Relaxed point defects in WSSe (P63mc)

Each is one defect in a periodic cell, named by the atoms that it adds and removes. Nearby atoms may have rearranged, and its site needn't be the most stable one. Unless it was free, the lattice is the bulk crystal's, which may come from another functional.

One interstitial H atom (HS38Se38W38, charge +1), relaxed in r2SCAN+rVV10:
115
Lattice="-11.317 -8.4007 0 -12.9337 5.6004 0 -6.4668 0 -12.7925" pbc="T T T"
S -16.138 -7.449 -11.115
S -24.254 -4.663 -11.098
S -21.023 -4.66 -11.1
S -17.781 -4.659 -11.106
S -14.541 -4.659 -11.099
S -25.859 -1.862 -11.1
S -22.633 -1.865 -11.101
S -19.399 -1.87 -11.098
S -16.164 -1.87 -11.098
S -12.93 -1.86 -11.098
S -9.705 -1.868 -11.106
S -24.245 0.938 -11.098
S -21.017 0.926 -11.101
S -17.781 0.924 -11.1
S -14.555 0.935 -11.098
S -11.326 0.939 -11.1
S -8.112 0.952 -11.118
S -19.4 3.701 -11.118
S -16.162 3.732 -11.107
W -17.785 -6.512 -9.575
W -14.533 -6.523 -9.57
W -25.871 -3.73 -9.57
W -22.637 -3.729 -9.57
W -19.399 -3.737 -9.57
W -16.163 -3.737 -9.569
W -12.926 -3.727 -9.57
W -24.244 -0.929 -9.57
W -21.016 -0.938 -9.57
W -17.781 -0.939 -9.57
W -14.55 -0.932 -9.569
W -11.312 -0.927 -9.57
W -8.1 -0.941 -9.575
W -19.399 1.85 -9.571
W -22.627 1.87 -9.57
W -16.172 1.869 -9.57
W -12.94 1.871 -9.57
W -9.715 1.877 -9.571
W -17.766 4.657 -9.575
H -6.456 0.004 -9.51
Se -16.141 -7.452 -7.857
Se -21.024 -4.661 -7.867
Se -17.783 -4.664 -7.863
Se -14.543 -4.66 -7.867
Se -11.313 -4.665 -7.868
Se -25.859 -1.865 -7.867
Se -22.634 -1.867 -7.866
Se -19.4 -1.872 -7.867
Se -16.165 -1.871 -7.867
Se -12.932 -1.863 -7.868
Se -9.704 -1.869 -7.863
Se -21.02 0.924 -7.866
Se -17.782 0.923 -7.866
Se -14.556 0.933 -7.868
Se -11.328 0.936 -7.867
Se -8.111 0.949 -7.856
Se -19.401 3.702 -7.856
Se -16.165 3.731 -7.862
Se -12.938 3.735 -7.868
S -17.785 -6.534 -4.723
S -14.551 -6.533 -4.723
S -11.318 -6.534 -4.723
S -22.635 -3.734 -4.723
S -19.401 -3.733 -4.723
S -16.168 -3.733 -4.723
S -12.935 -3.733 -4.723
S -9.702 -3.734 -4.723
S -21.018 -0.933 -4.723
S -17.785 -0.933 -4.723
S -14.551 -0.933 -4.723
S -11.318 -0.934 -4.723
S -8.085 -0.934 -4.723
S -4.851 -0.934 -4.723
S -19.402 1.866 -4.723
S -16.168 1.866 -4.723
S -12.934 1.867 -4.723
S -9.701 1.867 -4.723
S -14.551 4.667 -4.723
W -12.935 -7.467 -3.196
W -21.018 -4.667 -3.196
W -17.784 -4.667 -3.196
W -14.551 -4.666 -3.196
W -11.318 -4.667 -3.196
W -8.085 -4.667 -3.196
W -22.635 -1.867 -3.196
W -19.401 -1.866 -3.196
W -16.168 -1.866 -3.196
W -12.935 -1.867 -3.196
W -9.701 -1.867 -3.196
W -6.468 -1.867 -3.196
W -17.785 0.933 -3.196
W -14.551 0.933 -3.196
W -11.318 0.933 -3.196
W -8.084 0.933 -3.196
W -4.851 0.933 -3.196
W -16.168 3.733 -3.196
W -12.934 3.733 -3.196
Se -14.55 -6.531 -1.497
Se -11.316 -6.531 -1.497
Se -22.632 -3.731 -1.497
Se -19.399 -3.731 -1.497
Se -16.166 -3.731 -1.496
Se -12.933 -3.731 -1.496
Se -9.699 -3.731 -1.496
Se -6.465 -3.731 -1.497
Se -21.015 -0.931 -1.497
Se -17.782 -0.931 -1.496
Se -14.549 -0.931 -1.496
Se -11.316 -0.931 -1.496
Se -8.082 -0.931 -1.497
Se -4.849 -0.931 -1.497
Se -16.166 1.869 -1.497
Se -12.932 1.869 -1.497
Se -9.699 1.869 -1.497
Se -6.466 1.87 -1.497
Se -14.549 4.669 -1.497

One interstitial H atom (HS38Se38W38, charge -1), relaxed in r2SCAN+rVV10:
115
Lattice="-11.317 -8.4007 0 -12.9337 5.6004 0 -6.4668 0 -12.7925" pbc="T T T"
S -16.165 -7.469 -11.12
S -24.249 -4.668 -11.12
S -21.016 -4.669 -11.12
S -17.783 -4.671 -11.118
S -14.55 -4.668 -11.118
S -25.866 -1.868 -11.121
S -22.635 -1.867 -11.119
S -19.4 -1.869 -11.121
S -16.166 -1.87 -11.12
S -12.933 -1.87 -11.121
S -9.699 -1.87 -11.121
S -24.25 0.929 -11.12
S -21.016 0.931 -11.119
S -17.781 0.933 -11.121
S -14.551 0.933 -11.121
S -11.316 0.931 -11.121
S -8.08 0.933 -11.12
S -19.4 3.732 -11.12
S -16.167 3.737 -11.124
W -17.782 -6.537 -9.587
W -14.549 -6.539 -9.594
W -25.868 -3.734 -9.596
W -22.633 -3.735 -9.592
W -19.4 -3.735 -9.592
W -16.167 -3.736 -9.591
W -12.931 -3.736 -9.592
W -24.25 -0.935 -9.586
W -21.016 -0.936 -9.592
W -17.783 -0.936 -9.593
W -14.55 -0.935 -9.593
W -11.316 -0.936 -9.594
W -8.083 -0.935 -9.593
W -22.633 1.864 -9.592
W -19.399 1.864 -9.593
W -16.166 1.867 -9.591
W -12.933 1.864 -9.594
W -9.699 1.864 -9.593
W -17.781 4.667 -9.595
Se -16.164 -7.47 -7.892
Se -21.017 -4.67 -7.894
Se -17.784 -4.669 -7.89
Se -14.549 -4.67 -7.894
Se -11.315 -4.668 -7.891
Se -25.867 -1.87 -7.891
Se -22.631 -1.87 -7.891
Se -19.399 -1.869 -7.893
Se -16.166 -1.869 -7.894
Se -12.933 -1.869 -7.894
Se -9.699 -1.869 -7.895
Se -21.015 0.931 -7.893
Se -17.782 0.931 -7.894
Se -14.549 0.932 -7.895
Se -11.316 0.931 -7.895
Se -8.084 0.931 -7.892
Se -19.399 3.732 -7.895
Se -16.166 3.734 -7.894
Se -12.933 3.731 -7.894
S -17.78 -6.533 -4.736
S -14.545 -6.529 -4.726
S -11.308 -6.532 -4.72
S -22.621 -3.724 -4.722
S -19.406 -3.724 -4.723
S -16.164 -3.726 -4.735
S -12.93 -3.731 -4.728
S -9.703 -3.728 -4.739
S -21.013 -0.944 -4.726
S -17.784 -0.932 -4.722
S -14.549 -0.929 -4.728
S -11.314 -0.929 -4.729
S -8.083 -0.929 -4.729
S -4.847 -0.929 -4.733
S -19.392 1.871 -4.739
S -16.163 1.87 -4.729
S -12.927 1.867 -4.735
S -9.696 1.875 -4.723
S -14.548 4.674 -4.734
W -12.93 -7.466 -3.201
W -21.012 -4.657 -3.181
W -17.783 -4.663 -3.22
W -14.551 -4.66 -3.204
W -11.31 -4.661 -3.201
W -8.082 -4.668 -3.235
W -22.617 -1.866 -3.176
W -19.409 -1.867 -3.177
W -16.164 -1.865 -3.201
W -12.931 -1.863 -3.202
W -9.698 -1.868 -3.205
W -6.462 -1.866 -3.207
W -17.784 0.939 -3.203
W -14.543 0.941 -3.204
W -11.315 0.939 -3.2
W -8.077 0.939 -3.203
W -4.849 0.936 -3.205
W -16.163 3.74 -3.205
W -12.928 3.737 -3.218
Se -14.549 -6.53 -1.508
Se -11.32 -6.526 -1.499
Se -22.614 -3.723 -1.473
Se -19.421 -3.717 -1.467
Se -16.175 -3.733 -1.507
Se -12.93 -3.73 -1.506
Se -9.683 -3.744 -1.511
Se -6.477 -3.742 -1.512
Se -17.773 -0.925 -1.499
Se -14.546 -0.927 -1.505
Se -11.312 -0.932 -1.505
Se -8.079 -0.932 -1.51
Se -4.848 -0.932 -1.506
Se -16.165 1.873 -1.509
Se -12.927 1.88 -1.504
Se -9.694 1.863 -1.499
Se -6.465 1.88 -1.507
Se -14.538 4.668 -1.508
Se -21.012 -0.989 -1.44
H -20.986 -2.651 -0.344

One interstitial H atom (HS38Se38W38, atomic moments summing to 0.9 μB), loosely relaxed in r2SCAN+rVV10:
115
Lattice="-11.317 -8.4007 0 -12.9337 5.6004 0 -6.4668 0 -12.7925" pbc="T T T"
S -17.783 -4.614 -11.166
S -16.162 -7.462 -11.121
S -24.252 -4.67 -11.111
S -21.017 -4.667 -11.112
S -14.55 -4.666 -11.113
S -25.871 -1.871 -11.115
S -22.638 -1.873 -11.116
S -19.403 -1.87 -11.11
S -16.162 -1.868 -11.11
S -12.932 -1.867 -11.113
S -9.708 -1.877 -11.129
S -24.251 0.929 -11.112
S -21.024 0.916 -11.116
S -17.778 0.915 -11.115
S -14.551 0.933 -11.114
S -11.316 0.932 -11.114
S -8.09 0.936 -11.118
S -19.401 3.665 -11.143
S -16.16 3.722 -11.131
W -14.547 -6.527 -9.589
W -17.787 -6.405 -9.598
W -25.876 -3.739 -9.586
W -22.635 -3.735 -9.586
W -19.386 -3.737 -9.584
W -16.179 -3.739 -9.584
W -12.933 -3.733 -9.585
W -8.084 -0.992 -9.593
W -24.254 -0.939 -9.586
W -21.024 -0.942 -9.585
W -17.782 -0.942 -9.583
W -14.548 -0.93 -9.585
W -11.31 -0.937 -9.586
H -6.461 -0.015 -9.552
W -19.4 1.83 -9.585
W -22.63 1.866 -9.586
W -16.17 1.867 -9.585
W -12.935 1.863 -9.585
W -9.703 1.872 -9.588
W -17.784 4.609 -9.594
Se -16.168 -7.467 -7.886
Se -21.021 -4.672 -7.883
Se -14.55 -4.671 -7.884
Se -11.319 -4.673 -7.886
Se -25.875 -1.873 -7.885
Se -22.641 -1.877 -7.882
Se -19.407 -1.874 -7.885
Se -16.162 -1.872 -7.884
Se -12.933 -1.87 -7.885
Se -9.704 -1.874 -7.874
Se -21.027 0.913 -7.879
Se -17.781 0.913 -7.879
Se -14.552 0.93 -7.882
Se -11.315 0.929 -7.885
Se -8.089 0.933 -7.886
Se -19.402 3.675 -7.867
Se -16.167 3.725 -7.872
Se -12.938 3.728 -7.886
Se -17.786 -4.633 -7.838
S -17.785 -6.534 -4.726
S -14.552 -6.534 -4.727
S -11.318 -6.534 -4.725
S -22.635 -3.734 -4.725
S -19.401 -3.734 -4.726
S -16.167 -3.734 -4.724
S -12.934 -3.735 -4.725
S -9.702 -3.735 -4.726
S -21.018 -0.934 -4.725
S -17.785 -0.935 -4.725
S -14.551 -0.935 -4.726
S -11.317 -0.935 -4.728
S -8.084 -0.934 -4.726
S -4.851 -0.934 -4.726
S -19.402 1.865 -4.726
S -16.168 1.866 -4.726
S -12.934 1.866 -4.726
S -9.7 1.867 -4.727
S -14.552 4.667 -4.726
W -12.935 -7.467 -3.198
W -21.017 -4.667 -3.197
W -17.785 -4.668 -3.197
W -14.551 -4.668 -3.197
W -11.317 -4.667 -3.196
W -8.085 -4.668 -3.198
W -22.635 -1.866 -3.197
W -19.402 -1.869 -3.197
W -16.168 -1.867 -3.197
W -12.934 -1.867 -3.198
W -9.701 -1.868 -3.198
W -6.468 -1.868 -3.198
W -17.785 0.932 -3.197
W -14.551 0.932 -3.199
W -11.317 0.931 -3.2
W -8.084 0.933 -3.198
W -4.851 0.934 -3.198
W -16.168 3.733 -3.198
W -12.935 3.733 -3.199
Se -14.549 -6.532 -1.496
Se -11.316 -6.531 -1.496
Se -22.633 -3.731 -1.498
Se -19.399 -3.732 -1.496
Se -16.165 -3.732 -1.497
Se -12.933 -3.731 -1.496
Se -9.699 -3.731 -1.496
Se -6.466 -3.732 -1.497
Se -21.016 -0.931 -1.496
Se -17.783 -0.932 -1.497
Se -14.549 -0.932 -1.497
Se -11.315 -0.932 -1.498
Se -8.082 -0.932 -1.498
Se -4.849 -0.931 -1.497
Se -16.166 1.869 -1.498
Se -12.932 1.867 -1.5
Se -9.699 1.868 -1.498
Se -6.466 1.869 -1.497
Se -14.549 4.67 -1.498
